Relaxed point defects in LiGa5S8 (C2)

Each is one defect in a periodic cell, named by the atoms that it adds and removes. Nearby atoms may have rearranged, and its site needn't be the most stable one. Unless it was free, the lattice is the bulk crystal's, which may come from another functional.

One S vacancy (Ga20Li4S31, charge +2), relaxed in r2SCAN+rVV10:
55
Lattice="-7.4279 0 -7.4765 7.5102 0 -7.5067 7.469 -10.3517 -0.0151" pbc="T T T"
Li 0.085 -0.052 -14.903
Ga 5.612 -7.777 -13.185
S 3.714 -6.598 -13.175
Ga 1.856 -2.58 -13.151
S -0.033 -1.414 -13.048
S 5.612 -3.893 -11.36
S 9.394 -9.03 -11.314
Ga 3.74 -5.404 -11.327
Ga 3.889 -10.345 -11.236
S 5.746 -9.01 -11.204
Ga 7.557 -5.212 -11.244
Ga 0.046 -5.133 -11.227
S 1.982 -3.878 -11.218
Ga 0.097 -0.144 -11.222
S 3.912 -6.531 -9.408
S 7.505 -6.519 -9.354
Ga 5.218 -3.012 -9.355
S 0.191 -1.421 -9.406
S 3.803 -1.274 -9.381
Ga 9.496 -7.789 -9.334
Ga 2.012 -7.682 -9.27
S 0.039 -6.469 -9.337
Ga -1.708 -2.581 -9.328
S -3.686 -1.303 -9.345
S 13.118 -9.01 -7.594
S 9.338 -3.696 -7.623
Ga 3.805 -10.195 -7.508
Ga 11.241 -10.199 -7.458
S 1.902 -9.021 -7.492
S 5.662 -8.955 -7.507
S 9.352 -9.024 -7.461
Ga 0.045 -5.01 -7.478
Ga 7.565 -5.048 -7.535
S 1.91 -3.757 -7.518
Li 0.01 -0.114 -7.495
Li 3.769 -5.19 -7.447
S -1.802 -3.759 -7.422
S 5.696 -3.736 -7.384
Ga 5.503 -7.655 -5.693
S 0.061 -6.499 -5.638
S 3.597 -6.546 -5.564
S 7.511 -6.462 -5.645
Ga 1.842 -2.609 -5.607
S -3.666 -1.323 -5.643
S 3.778 -1.328 -5.618
S -0.12 -1.468 -5.446
Ga 7.585 -10.047 -4.271
Ga 3.785 -10.325 -3.823
S 9.452 -8.94 -3.807
S 5.567 -3.851 -3.803
S 5.694 -8.954 -3.694
Ga 3.746 -5.317 -3.702
S 1.894 -3.843 -3.639
S 3.857 -6.585 -1.882
Li 3.718 -5.129 -0.041

One S vacancy (Ga20Li4S31, charge -2), loosely relaxed in r2SCAN+rVV10:
55
Lattice="-7.4279 0 -7.4765 7.5102 0 -7.5067 7.469 -10.3517 -0.0151" pbc="T T T"
Ga 6.129 -7.036 -13.413
S 3.906 -6.531 -13.106
Ga 1.827 -2.556 -13.118
S -0.023 -1.339 -13.063
Ga 7.34 -5.71 -11.416
Ga 3.869 -10.309 -11.28
S 5.702 -9 -11.272
S 9.354 -8.999 -11.255
Ga 3.814 -5.276 -11.282
S 5.65 -3.898 -11.296
Ga 11.257 -10.305 -11.221
S 1.957 -3.837 -11.188
Ga -0.013 -0.077 -11.207
S 0.012 -6.542 -9.501
Ga 1.991 -7.743 -9.403
S 3.855 -6.534 -9.431
Ga 5.782 -2.624 -9.394
S 0.175 -1.401 -9.415
S -3.686 -1.287 -9.357
Ga 9.49 -7.759 -9.264
Ga -1.72 -2.574 -9.337
S 3.862 -1.259 -9.306
S 7.52 -6.572 -9.188
Ga 3.771 -10.192 -7.511
S 5.651 -8.986 -7.528
S 1.915 -8.933 -7.489
Li 3.702 -5.171 -7.524
Li 11.185 -5.148 -7.522
Ga 7.504 -5.026 -7.502
S 1.675 -4.006 -7.465
S 5.63 -3.795 -7.482
S -1.895 -3.745 -7.484
S 9.333 -3.74 -7.538
Li 0.086 -0.047 -7.498
Ga 11.39 -10.144 -7.399
S 9.454 -9.017 -7.419
S 13.219 -8.867 -7.448
Ga -0.233 -5.348 -7.408
Ga 5.567 -7.756 -5.656
S 3.696 -6.555 -5.597
S 7.528 -6.469 -5.646
Ga 1.715 -2.738 -5.62
S -0.081 -1.396 -5.583
S 3.711 -1.383 -5.623
S -3.721 -1.276 -5.599
S 9.347 -9.036 -3.857
Ga 7.479 -5.135 -3.781
S 5.555 -3.851 -3.822
Ga 0.052 -0.145 -3.756
S 5.673 -9.035 -3.712
Ga 3.695 -5.311 -3.736
S 1.759 -4.067 -3.717
S 3.859 -6.565 -1.896
S 0.135 -1.383 -1.913
Li 0.004 0 -0.014

One S vacancy (Ga20Li4S31, charge +1, atomic moments summing to 0.6 μB), relaxed in r2SCAN+rVV10:
55
Lattice="-7.4279 0 -7.4765 7.5102 0 -7.5067 7.469 -10.3517 -0.0151" pbc="T T T"
Ga 5.651 -7.776 -13.184
S 3.732 -6.635 -13.164
Ga 1.878 -2.575 -13.135
S -0.013 -1.406 -13.038
S 5.651 -3.905 -11.365
S 9.374 -8.983 -11.322
Ga 3.826 -5.389 -11.347
Ga 0.067 -5.126 -11.253
Ga 3.887 -10.323 -11.237
S 5.759 -9.009 -11.194
S 2.01 -3.891 -11.222
Ga 0.115 -0.127 -11.22
S 3.907 -6.538 -9.405
S 7.51 -6.478 -9.366
S 0.189 -1.429 -9.414
S -3.673 -1.295 -9.35
S 3.812 -1.157 -9.358
Ga 9.461 -7.765 -9.33
Ga 2.01 -7.686 -9.275
S 0.047 -6.459 -9.349
Ga 4.677 -3.357 -9.307
Ga -1.709 -2.589 -9.342
S 13.139 -9.004 -7.579
Ga 7.537 -4.985 -7.553
S 9.379 -3.705 -7.597
Ga 3.788 -10.192 -7.496
Ga 11.222 -10.145 -7.499
S 1.859 -9.056 -7.516
S 5.655 -8.964 -7.509
Li -3.688 -5.156 -7.498
Ga 0.058 -5.007 -7.486
S 1.943 -3.776 -7.499
Li 7.469 -0.157 -7.517
Li 0.019 -0.123 -7.502
S 9.322 -8.972 -7.44
Li 3.844 -5.2 -7.378
S -1.793 -3.758 -7.429
S 5.727 -3.691 -7.355
Ga 5.539 -7.658 -5.69
S 0.091 -6.499 -5.656
S 7.527 -6.454 -5.665
Ga 1.882 -2.601 -5.6
S -3.666 -1.285 -5.616
S 3.784 -1.278 -5.628
S 3.611 -6.585 -5.546
S -0.097 -1.486 -5.454
Ga 7.581 -10.052 -4.292
Ga 3.769 -10.286 -3.774
S 9.44 -8.937 -3.813
Ga 0.041 -5.174 -3.764
S 5.57 -3.859 -3.811
S 5.718 -8.939 -3.696
Ga 3.757 -5.325 -3.701
S 1.93 -3.845 -3.645
S 3.852 -6.596 -1.879

One S vacancy (Ga20Li4S31, charge -1, atomic moments summing to 0.6 μB), relaxed in r2SCAN+rVV10:
55
Lattice="-7.4279 0 -7.4765 7.5102 0 -7.5067 7.469 -10.3517 -0.0151" pbc="T T T"
Li 3.845 -5.222 -14.98
Ga 1.818 -2.583 -13.153
S -0.047 -1.365 -13.094
S 3.76 -6.551 -13.034
Ga 5.801 -7.498 -12.843
Ga 7.278 -5.623 -11.647
S 5.603 -3.895 -11.355
S 9.352 -9.033 -11.305
Ga 3.796 -10.341 -11.215
Ga 3.737 -5.249 -11.233
S 1.898 -3.821 -11.187
Ga 0.043 -0.149 -11.227
S 5.694 -9.069 -11.064
Ga 1.996 -7.737 -9.365
S 0.042 -6.485 -9.395
S 3.864 -6.528 -9.407
S 7.513 -6.544 -9.37
Ga 5.818 -2.631 -9.421
S 0.153 -1.42 -9.409
Ga 9.461 -7.758 -9.341
Ga -1.73 -2.619 -9.334
S -3.71 -1.346 -9.327
S 3.918 -1.223 -9.29
Ga 7.535 -5.064 -7.584
S 1.924 -3.722 -7.609
Ga 3.76 -10.211 -7.498
S 1.907 -8.954 -7.476
S 5.635 -8.995 -7.539
S 9.434 -8.98 -7.463
Li 3.777 -5.152 -7.51
S -1.812 -3.8 -7.455
S 5.693 -3.795 -7.51
S 9.391 -3.805 -7.546
Li 0.076 -0.03 -7.512
Ga 11.381 -10.081 -7.402
Ga 0.092 -5.062 -7.432
S 13.227 -8.778 -7.305
Ga 5.544 -7.757 -5.678
S 7.503 -6.483 -5.669
Ga 1.786 -2.63 -5.665
S 3.661 -6.568 -5.626
S -0.065 -1.375 -5.595
S -3.723 -1.3 -5.601
S 3.766 -1.313 -5.602
S 1.681 -4.105 -3.853
S 9.336 -9.019 -3.839
Ga 3.661 -5.333 -3.769
Ga 7.44 -5.159 -3.783
S 5.515 -3.868 -3.829
Ga 0.039 -0.128 -3.761
Ga 3.761 -10.318 -3.727
S 5.667 -9.016 -3.716
S 3.838 -6.576 -1.93
S 0.158 -1.378 -1.927
Li 7.451 -10.339 -0.037

One S vacancy (Ga20Li4S31, charge -3, atomic moments summing to 0.6 μB), loosely relaxed in r2SCAN+rVV10:
55
Lattice="-7.4279 0 -7.4765 7.5102 0 -7.5067 7.469 -10.3517 -0.0151" pbc="T T T"
Ga 6.054 -7.365 -13.413
S 3.86 -6.586 -13.11
Ga 1.844 -2.587 -13.103
S -0.002 -1.353 -13.05
S 5.699 -8.988 -11.355
Ga 3.853 -10.31 -11.267
S 9.34 -8.985 -11.274
Ga 3.86 -5.318 -11.295
S 5.619 -3.876 -11.313
Ga 11.226 -10.312 -11.224
Ga 0.082 -5.188 -11.213
S 1.982 -3.885 -11.19
Ga -0.005 -0.069 -11.212
Ga 1.964 -7.737 -9.383
S 3.852 -6.557 -9.422
S 0.022 -6.523 -9.41
Ga 5.714 -2.649 -9.416
S 0.162 -1.367 -9.396
S 3.748 -1.324 -9.356
Ga 9.451 -7.7 -9.292
S 7.525 -6.483 -9.285
Ga -1.697 -2.607 -9.281
S -3.66 -1.294 -9.327
S 13.123 -8.989 -7.626
Ga 3.76 -10.2 -7.504
Ga 11.289 -10.199 -7.492
S 1.895 -8.957 -7.48
S 5.621 -8.958 -7.515
S 9.406 -8.986 -7.457
Li 3.703 -5.162 -7.529
Li 11.206 -5.169 -7.504
Ga 7.489 -5.05 -7.527
S 5.623 -3.79 -7.477
S 9.332 -3.763 -7.521
Li 0.048 -0.014 -7.484
Li 7.487 -0.032 -7.522
S 1.717 -3.95 -7.433
S -1.884 -3.764 -7.428
Ga -0.179 -5.374 -7.135
S 3.75 -1.335 -5.655
Ga 5.533 -7.727 -5.642
S 3.667 -6.509 -5.573
S 7.505 -6.475 -5.643
Ga 1.808 -2.685 -5.599
S -0.041 -1.387 -5.585
S -3.717 -1.278 -5.602
Ga 0.07 -5.557 -4.157
S 9.318 -9.045 -3.833
S 5.634 -3.842 -3.792
Ga 0.024 -0.148 -3.751
S 5.644 -9.038 -3.72
Ga 3.744 -5.232 -3.721
S 1.986 -3.807 -3.615
S 3.856 -6.549 -1.911
S 0.071 -1.4 -1.915

One Li vacancy (Ga20Li3S32, charge -1), relaxed in r2SCAN+rVV10:
55
Lattice="-7.4279 0 -7.4765 7.5102 0 -7.5067 7.469 -10.3517 -0.0151" pbc="T T T"
Ga 5.57 -7.802 -13.179
Ga 1.794 -2.534 -13.155
S 0.001 -1.264 -13.2
S 3.715 -6.557 -13.09
S 9.366 -9.029 -11.321
S 5.636 -3.851 -11.296
Ga 0.047 -0.158 -11.303
Ga 3.792 -10.334 -11.246
S 5.691 -9.032 -11.183
Ga 3.796 -5.312 -11.249
Ga 0.068 -5.163 -11.235
S 1.957 -3.853 -11.208
Ga 9.503 -7.78 -9.369
S 3.874 -6.56 -9.407
S 0.06 -6.495 -9.353
S 7.538 -6.5 -9.367
Ga -1.713 -2.577 -9.353
S 0.154 -1.371 -9.428
S 3.788 -1.321 -9.363
Ga 2.023 -7.81 -9.316
Ga 5.8 -2.543 -9.343
S -3.674 -1.321 -9.35
Ga 3.716 -10.182 -7.493
Ga 11.309 -10.184 -7.529
S 1.803 -9.08 -7.517
S 13.216 -9.071 -7.501
S 5.608 -8.972 -7.535
S 9.411 -8.982 -7.485
Li 3.766 -5.191 -7.511
Li 11.244 -5.193 -7.517
Ga 0.04 -5.039 -7.494
Ga 7.51 -5.026 -7.51
S -1.815 -3.79 -7.47
S 1.89 -3.782 -7.52
S 5.648 -3.804 -7.485
S 9.367 -3.795 -7.536
Li 0.037 -0.016 -7.498
Ga 5.523 -7.771 -5.65
S 3.652 -6.556 -5.599
S 0.025 -6.489 -5.628
S 7.491 -6.494 -5.646
Ga 1.8 -2.567 -5.638
S -0.072 -1.369 -5.563
S -3.7 -1.314 -5.623
S 3.767 -1.316 -5.635
Ga 3.752 -10.338 -3.754
S 9.325 -9.026 -3.843
Ga 3.758 -5.312 -3.756
S 5.597 -3.851 -3.834
S 5.651 -9.035 -3.707
Ga 0.012 -5.162 -3.747
S 1.915 -3.856 -3.69
Ga 0.036 -0.158 -3.688
S 3.862 -6.562 -1.915
S 0.082 -1.272 -1.796

One Ga vacancy (Ga19Li4S32, charge -3), relaxed in r2SCAN+rVV10:
55
Lattice="-7.4279 0 -7.4765 7.5102 0 -7.5067 7.469 -10.3517 -0.0151" pbc="T T T"
Ga 5.65 -7.65 -13.206
S 3.687 -6.566 -13.061
Ga 1.834 -2.61 -13.118
S -0.011 -1.353 -13.073
S 5.565 -3.806 -11.379
S 9.369 -9.011 -11.282
Ga 3.886 -5.24 -11.257
Ga 11.241 -10.338 -11.225
S 5.688 -9.014 -11.237
S 1.934 -3.87 -11.179
Ga 0.06 -0.088 -11.239
Ga 5.718 -2.713 -9.466
Ga 2.014 -7.741 -9.357
S 0.054 -6.497 -9.368
S 3.873 -6.541 -9.418
S 7.526 -6.485 -9.358
Ga -1.708 -2.622 -9.361
S 0.134 -1.359 -9.408
S -3.654 -1.299 -9.35
Ga 9.412 -7.659 -9.304
S 3.773 -1.314 -9.34
S 13.087 -8.97 -7.564
Ga 7.518 -5.11 -7.614
Ga 3.778 -10.206 -7.5
Ga 11.242 -10.207 -7.515
S 1.919 -8.976 -7.482
S 5.636 -8.97 -7.522
S 9.392 -8.976 -7.469
Li 3.771 -5.172 -7.507
Li 11.239 -5.221 -7.522
S -1.82 -3.809 -7.483
S 1.868 -3.795 -7.513
S 5.679 -3.801 -7.489
S 9.367 -3.799 -7.518
Li 0.056 -0.013 -7.486
Li 7.487 -0.007 -7.523
Ga 0.034 -5.111 -7.387
S 3.778 -1.311 -5.657
Ga 5.543 -7.736 -5.647
S 0.033 -6.489 -5.644
S 3.679 -6.54 -5.589
S 7.505 -6.493 -5.63
S -0.005 -1.394 -5.599
S -3.723 -1.294 -5.615
Ga 1.832 -2.713 -5.532
Ga 11.243 -10.34 -3.803
S 9.318 -9.056 -3.812
Ga 7.486 -5.171 -3.761
S 5.613 -3.867 -3.834
S 5.659 -9.061 -3.723
Ga 3.668 -5.246 -3.745
Ga 0.022 -0.192 -3.747
S 1.987 -3.817 -3.623
S 3.864 -6.576 -1.942
S 0.047 -1.395 -1.894

One Ga vacancy (Ga19Li4S32, charge -2, atomic moments summing to 0.7 μB), relaxed in r2SCAN+rVV10:
55
Lattice="-7.4279 0 -7.4765 7.5102 0 -7.5067 7.469 -10.3517 -0.0151" pbc="T T T"
Ga 5.627 -7.652 -13.188
S 3.674 -6.564 -13.065
Ga 1.831 -2.596 -13.12
S -0.023 -1.354 -13.076
S 5.579 -3.84 -11.387
Ga 3.816 -10.323 -11.27
S 9.367 -9.008 -11.285
Ga 3.855 -5.243 -11.256
Ga 11.243 -10.336 -11.224
S 5.697 -9.003 -11.227
S 1.929 -3.859 -11.177
Ga 0.062 -0.095 -11.24
Ga 5.741 -2.721 -9.461
Ga 2.016 -7.741 -9.362
S 0.047 -6.497 -9.37
S 3.878 -6.54 -9.42
S 7.583 -6.421 -9.399
Ga -1.715 -2.605 -9.359
S 0.136 -1.361 -9.406
S -3.68 -1.309 -9.358
Ga 9.44 -7.68 -9.308
S 3.795 -1.328 -9.349
S 13.084 -8.968 -7.551
Ga 7.522 -5.1 -7.58
Ga 3.765 -10.205 -7.498
Ga 11.241 -10.225 -7.511
S 1.9 -8.967 -7.478
S 5.63 -8.97 -7.524
S 9.389 -8.988 -7.472
Li 3.774 -5.18 -7.504
Li 11.241 -5.211 -7.516
S -1.823 -3.795 -7.479
S 1.88 -3.792 -7.517
S 5.679 -3.809 -7.487
S 9.369 -3.796 -7.514
Li 0.048 -0.024 -7.479
Li 7.481 -0.019 -7.532
Ga 0.034 -5.08 -7.438
Ga 5.54 -7.746 -5.64
S 0.028 -6.451 -5.645
S 3.673 -6.547 -5.584
S 7.507 -6.501 -5.629
S -0.018 -1.401 -5.588
S -3.72 -1.292 -5.615
S 3.777 -1.32 -5.635
Ga 1.825 -2.699 -5.547
S 9.319 -9.045 -3.819
Ga 7.482 -5.164 -3.765
S 5.603 -3.853 -3.836
S 5.658 -9.059 -3.713
Ga 3.71 -5.27 -3.735
Ga 0.024 -0.181 -3.744
S 1.942 -3.892 -3.642
S 3.885 -6.581 -1.922
S 0.069 -1.409 -1.905

One interstitial S atom (Ga20Li4S33, charge -2), loosely relaxed in r2SCAN+rVV10:
57
Lattice="-7.4279 0 -7.4765 7.5102 0 -7.5067 7.469 -10.3517 -0.0151" pbc="T T T"
Ga 5.514 -7.575 -13.107
S 3.676 -6.331 -13.123
S -0.03 -1.224 -13.126
Ga 1.567 -2.771 -12.993
S 3.714 -2.503 -12.418
Ga 3.665 -4.77 -11.451
Ga 3.82 -10.279 -11.318
S 9.492 -9.163 -11.293
Ga 3.917 -0.263 -11.264
S 5.686 -8.941 -11.225
Ga 0.07 -0.062 -11.236
S 1.424 -3.98 -11.056
S 5.936 -3.865 -11.142
S 3.811 -6.207 -9.657
Ga 2.032 -7.523 -9.537
Ga 9.616 -7.871 -9.369
S 7.69 -6.581 -9.424
Ga -1.721 -2.561 -9.389
S 0.086 -1.263 -9.363
S -3.673 -1.241 -9.416
S -0.078 -6.564 -9.266
Ga 5.946 -2.624 -9.213
S 3.938 -1.395 -9.213
Ga 3.951 -9.796 -7.953
S 5.723 -8.413 -8.015
S 2.003 -8.768 -7.69
Li 0.136 -10.175 -7.513
Li 7.31 -10.173 -7.488
Ga 11.33 -10.232 -7.477
S 9.436 -9.045 -7.48
S 13.101 -8.878 -7.452
Li 3.769 -5.274 -7.511
Ga 0.046 -4.997 -7.505
S 9.197 -3.883 -7.473
S 1.922 -3.78 -7.491
S -1.802 -3.733 -7.485
Ga 7.457 -5.26 -7.448
S 5.672 -3.91 -7.391
S 4.641 -10.323 -5.909
Ga 5.371 -8.109 -5.699
S 7.363 -6.698 -5.593
S 3.637 -6.633 -5.581
S 0.054 -6.452 -5.628
Ga 1.855 -2.551 -5.614
S 3.859 -1.331 -5.624
S 0.039 -1.292 -5.534
S 9.369 -8.973 -3.905
S 5.478 -3.857 -3.85
Ga 3.736 -5.365 -3.781
Ga 7.18 -5.382 -3.75
Ga 0.197 -5.183 -3.695
S 2.021 -3.831 -3.667
Ga 0.054 -0.08 -3.632
S 5.754 -9.022 -3.387
S 3.9 -6.548 -1.905
S 0.267 -1.346 -1.792
Li 3.695 -5.073 -0.088

One interstitial S atom (Ga20Li4S33, charge -1, atomic moments summing to 0.7 μB), loosely relaxed in r2SCAN+rVV10:
57
Lattice="-7.4279 0 -7.4765 7.5102 0 -7.5067 7.469 -10.3517 -0.0151" pbc="T T T"
Ga 5.578 -7.655 -13.134
S 3.697 -6.461 -13.124
Ga 1.591 -2.695 -13.057
S -0.132 -1.303 -13.089
S 3.647 -2.034 -12.524
S 9.428 -9.072 -11.322
Ga 3.738 -5.177 -11.303
S 5.699 -8.96 -11.209
S 5.713 -3.863 -11.238
Ga 0.07 -0.089 -11.236
Ga 3.858 -0.07 -11.227
S 1.735 -3.961 -11.109
Ga 1.945 -7.655 -9.456
S 3.81 -6.448 -9.489
Ga 9.554 -7.807 -9.366
S 7.625 -6.502 -9.418
Ga -1.713 -2.557 -9.371
S 0.136 -1.319 -9.383
S -3.668 -1.243 -9.412
S -0.058 -6.505 -9.274
Ga 5.803 -2.598 -9.274
S 3.858 -1.312 -9.23
Ga 3.956 -9.81 -7.948
S 5.789 -8.47 -7.945
S 1.967 -8.883 -7.607
Li 0.104 -10.318 -7.516
Li 7.379 -10.245 -7.503
Ga 11.305 -10.195 -7.47
S 9.414 -8.999 -7.479
S 13.134 -8.914 -7.495
Li 3.75 -5.261 -7.47
Ga 7.466 -5.164 -7.465
Ga 0.039 -4.968 -7.481
S 1.926 -3.773 -7.509
S 9.25 -3.834 -7.495
S -1.823 -3.72 -7.459
S 5.638 -3.877 -7.437
S -2.734 -0.026 -5.952
Ga 5.477 -8.012 -5.664
S 3.673 -6.642 -5.569
S 7.441 -6.599 -5.603
S 0.056 -6.44 -5.627
Ga 1.873 -2.561 -5.62
S 0.034 -1.338 -5.556
S 3.85 -1.316 -5.628
S 9.336 -9 -3.884
Ga 11.243 -10.283 -3.837
Ga 3.766 -5.361 -3.769
S 5.553 -3.86 -3.831
Ga 7.348 -5.29 -3.74
Ga 0.095 -5.131 -3.722
S 1.994 -3.847 -3.68
Ga 0.03 -0.112 -3.677
S 5.766 -8.97 -3.434
S 3.879 -6.546 -1.89
S 0.187 -1.418 -1.866
Li 3.706 -5.101 -0.043

One interstitial S atom (Ga20Li4S33, charge -3, atomic moments summing to 0.7 μB), loosely relaxed in r2SCAN+rVV10:
57
Lattice="-7.4279 0 -7.4765 7.5102 0 -7.5067 7.469 -10.3517 -0.0151" pbc="T T T"
Ga 5.532 -7.583 -13.119
S 3.686 -6.357 -13.121
S 0.004 -1.216 -13.112
Ga 1.594 -2.776 -12.984
S 3.75 -2.606 -12.426
Ga 3.66 -4.766 -11.465
Ga 3.824 -10.247 -11.336
S 9.424 -9.103 -11.288
Ga 3.922 -0.284 -11.255
S 5.696 -8.923 -11.227
Ga 0.074 -0.025 -11.224
S 1.398 -3.977 -11.051
S 5.954 -3.874 -11.082
S 3.793 -6.195 -9.662
Ga 2.003 -7.505 -9.562
Ga 9.585 -7.867 -9.375
S 7.685 -6.548 -9.42
Ga -1.737 -2.541 -9.403
S 0.074 -1.251 -9.359
S -3.685 -1.225 -9.446
S -0.097 -6.547 -9.277
Ga 5.931 -2.603 -9.167
S 3.906 -1.472 -9.114
Ga 3.986 -9.758 -7.999
S 5.745 -8.353 -8.009
S 2.016 -8.748 -7.725
Ga 11.328 -10.256 -7.483
Li 0.163 -10.165 -7.497
Li 7.269 -10.179 -7.461
S 9.434 -9.057 -7.487
S 13.106 -8.897 -7.458
Li 3.782 -5.285 -7.501
Ga 0.037 -4.982 -7.525
S 9.192 -3.876 -7.475
S 1.927 -3.793 -7.472
S -1.814 -3.718 -7.498
Ga 7.454 -5.259 -7.437
S 5.679 -3.907 -7.356
S -2.891 -0.078 -5.992
Ga 5.359 -8.199 -5.701
S 3.653 -6.657 -5.575
S 7.375 -6.699 -5.609
S 0.05 -6.431 -5.642
Ga 1.877 -2.547 -5.611
S 3.869 -1.327 -5.611
S 0.051 -1.305 -5.512
S 9.36 -8.961 -3.913
Ga 3.745 -5.396 -3.773
Ga 7.171 -5.39 -3.779
S 5.462 -3.864 -3.844
Ga 0.212 -5.175 -3.697
S 2.047 -3.836 -3.674
Ga 0.064 -0.068 -3.627
S 5.83 -8.965 -3.448
S 3.887 -6.555 -1.881
S 0.265 -1.331 -1.778
Li 3.686 -5.069 -0.068

One interstitial Li atom (Ga20Li5S32, charge +1), relaxed in r2SCAN+rVV10:
57
Lattice="-7.4279 0 -7.4765 7.5102 0 -7.5067 7.469 -10.3517 -0.0151" pbc="T T T"
Ga 5.573 -7.729 -13.125
S 3.699 -6.522 -13.074
Ga 1.773 -2.571 -13.114
S -0.069 -1.338 -13.063
S 9.352 -8.979 -11.304
Ga 3.793 -10.285 -11.232
Ga 11.25 -10.259 -11.193
S 5.692 -8.983 -11.165
Ga 3.747 -5.312 -11.224
Ga 0.049 -5.129 -11.224
S 5.634 -3.873 -11.193
S 1.95 -3.819 -11.16
Ga 0.053 -0.09 -11.228
S 3.897 -6.53 -9.382
Ga -1.719 -2.53 -9.399
S 0.166 -1.362 -9.4
Ga 2.021 -7.722 -9.329
Ga 9.496 -7.725 -9.344
S 0.047 -6.475 -9.345
S 7.519 -6.473 -9.338
Ga 5.754 -2.514 -9.268
S -3.691 -1.282 -9.337
S 3.777 -1.279 -9.328
Li 7.526 -10.28 -7.582
S -1.84 -3.869 -7.576
Li 0.036 -10.338 -7.486
Ga 11.248 -10.157 -7.485
Ga 3.761 -10.131 -7.531
S 5.631 -8.928 -7.522
S 9.397 -8.914 -7.453
S 13.107 -8.921 -7.539
Li 3.761 -5.152 -7.491
Li 11.165 -5.207 -7.526
Ga 0.088 -5.044 -7.489
Ga 7.5 -5.005 -7.483
S 1.888 -3.731 -7.526
S 9.349 -3.743 -7.531
S 1.899 -8.923 -7.448
S 5.643 -3.76 -7.424
Li -1.83 -2.549 -5.661
Ga 5.521 -7.709 -5.645
S 0.038 -6.457 -5.608
S 3.64 -6.523 -5.587
S 7.503 -6.466 -5.625
Ga 1.872 -2.565 -5.619
S 3.811 -1.276 -5.613
S -3.797 -1.21 -5.598
S 0.064 -1.224 -5.601
S 9.329 -8.967 -3.815
S 5.585 -3.819 -3.847
S 5.652 -8.987 -3.685
Ga 3.759 -5.284 -3.748
Ga 0.06 -5.158 -3.71
S 1.925 -3.814 -3.667
Ga 0.029 -0.048 -3.685
S 3.865 -6.539 -1.92
S 0.139 -1.362 -1.903

One interstitial Ga atom (Ga21Li4S32, charge +3), relaxed in r2SCAN+rVV10:
57
Lattice="-7.4279 0 -7.4765 7.5102 0 -7.5067 7.469 -10.3517 -0.0151" pbc="T T T"
Ga 5.514 -7.883 -13.114
S 3.75 -6.564 -13.074
Ga 1.87 -2.643 -13.116
S -0.005 -1.429 -13.105
S 5.677 -3.868 -11.299
Ga -0.046 -0.253 -11.257
S 9.4 -9.097 -11.218
Ga 3.835 -5.322 -11.232
Ga 0.089 -5.154 -11.233
Ga -3.668 -0.005 -11.197
S 5.711 -9.052 -11.136
Ga 7.582 -5.103 -11.119
S 1.996 -3.872 -11.148
Ga 2.033 -7.67 -9.422
S 3.957 -6.6 -9.4
S 0.201 -1.41 -9.396
S 0.043 -6.499 -9.341
S 7.526 -6.507 -9.316
Ga -1.692 -2.59 -9.31
Ga 5.796 -2.595 -9.329
S -3.689 -1.345 -9.304
S 3.8 -1.345 -9.343
Ga 9.526 -7.652 -9.217
S 13.117 -8.965 -7.566
S 5.634 -8.942 -7.566
Li 3.836 -5.126 -7.627
Ga 0.11 -4.942 -7.598
Ga 11.273 -10.239 -7.494
S 1.928 -9.052 -7.5
S 9.409 -8.996 -7.466
Li -3.631 -5.216 -7.481
Ga 7.543 -5.015 -7.466
S 1.973 -3.767 -7.521
S 9.42 -3.818 -7.534
Li 7.423 -0.1 -7.52
Li 0.051 -0.024 -7.507
Ga 3.916 -10.339 -7.448
S -1.772 -3.796 -7.422
S 5.693 -3.777 -7.431
Ga 5.68 -7.867 -5.624
Ga 1.962 -7.778 -5.615
S 0.042 -6.467 -5.601
S 3.8 -6.457 -5.597
S 7.536 -6.508 -5.62
Ga 1.822 -2.54 -5.649
S -3.646 -1.379 -5.585
S -0.07 -1.383 -5.586
S 3.813 -1.326 -5.604
S 9.344 -9.037 -3.787
S 5.612 -3.838 -3.817
S 5.706 -9.033 -3.65
S 1.946 -3.805 -3.663
Ga 0.064 -0.178 -3.731
Ga -3.576 -0.069 -3.715
Ga 3.764 -5.2 -3.617
S 3.947 -6.599 -1.922
S 0.177 -1.418 -1.898

One interstitial Ga atom (Ga21Li4S32, charge +1), loosely relaxed in r2SCAN+rVV10:
57
Lattice="-7.4279 0 -7.4765 7.5102 0 -7.5067 7.469 -10.3517 -0.0151" pbc="T T T"
Ga 5.539 -7.775 -13.141
S 3.675 -6.565 -13.063
Ga 1.969 -2.604 -13.083
S 0.125 -1.343 -13.044
S 5.613 -3.854 -11.311
S 5.56 -9.074 -11.198
S 8.589 -8.536 -11.172
Ga 3.809 -5.335 -11.219
Ga 0.113 -5.196 -11.222
Ga 7.51 -5.143 -11.231
Ga -0.079 -0.15 -11.194
S 1.991 -3.872 -11.126
S 3.782 -1.151 -9.573
S 3.952 -6.596 -9.367
Ga -1.71 -2.636 -9.397
Ga 5.685 -2.516 -9.398
S -3.693 -1.41 -9.44
S 0.154 -1.427 -9.409
Ga 2.073 -7.75 -9.306
S 0.087 -6.543 -9.333
Ga 9.357 -7.637 -9.2
S 7.443 -6.313 -9.238
Ga 11.241 -10.177 -7.621
S 5.655 -9.01 -7.574
S 13.121 -8.957 -7.561
S 1.906 -3.811 -7.583
Li 3.788 -5.163 -7.546
Li 11.217 -5.239 -7.527
Ga 0.03 -5.016 -7.52
Ga 7.439 -4.821 -7.473
S -1.839 -3.836 -7.527
S 9.384 -3.754 -7.519
Ga -3.541 -0.102 -7.529
Li 0.062 -0.076 -7.5
Li 7.45 -0.085 -7.514
S 2.004 -9.136 -7.399
S 9.363 -8.976 -7.424
S 5.556 -3.627 -7.446
Ga 5.793 -7.846 -5.659
S -0.025 -6.425 -5.663
S 7.58 -6.409 -5.699
Ga 1.849 -2.619 -5.7
S -3.449 -1.589 -5.743
S 3.779 -1.323 -5.727
S 3.806 -6.608 -5.587
S -0.023 -1.43 -5.574
Ga 2.716 -8.629 -5.188
Ga 4.061 -10.297 -4.094
S 5.608 -3.921 -3.864
S 9.352 -9.038 -3.761
Ga 3.71 -0.031 -3.833
S 5.932 -9.007 -3.686
Ga 3.757 -5.321 -3.669
S 1.949 -3.892 -3.727
Ga 0.147 -0.203 -3.731
S 3.843 -6.673 -1.923
S 0.139 -1.448 -1.897
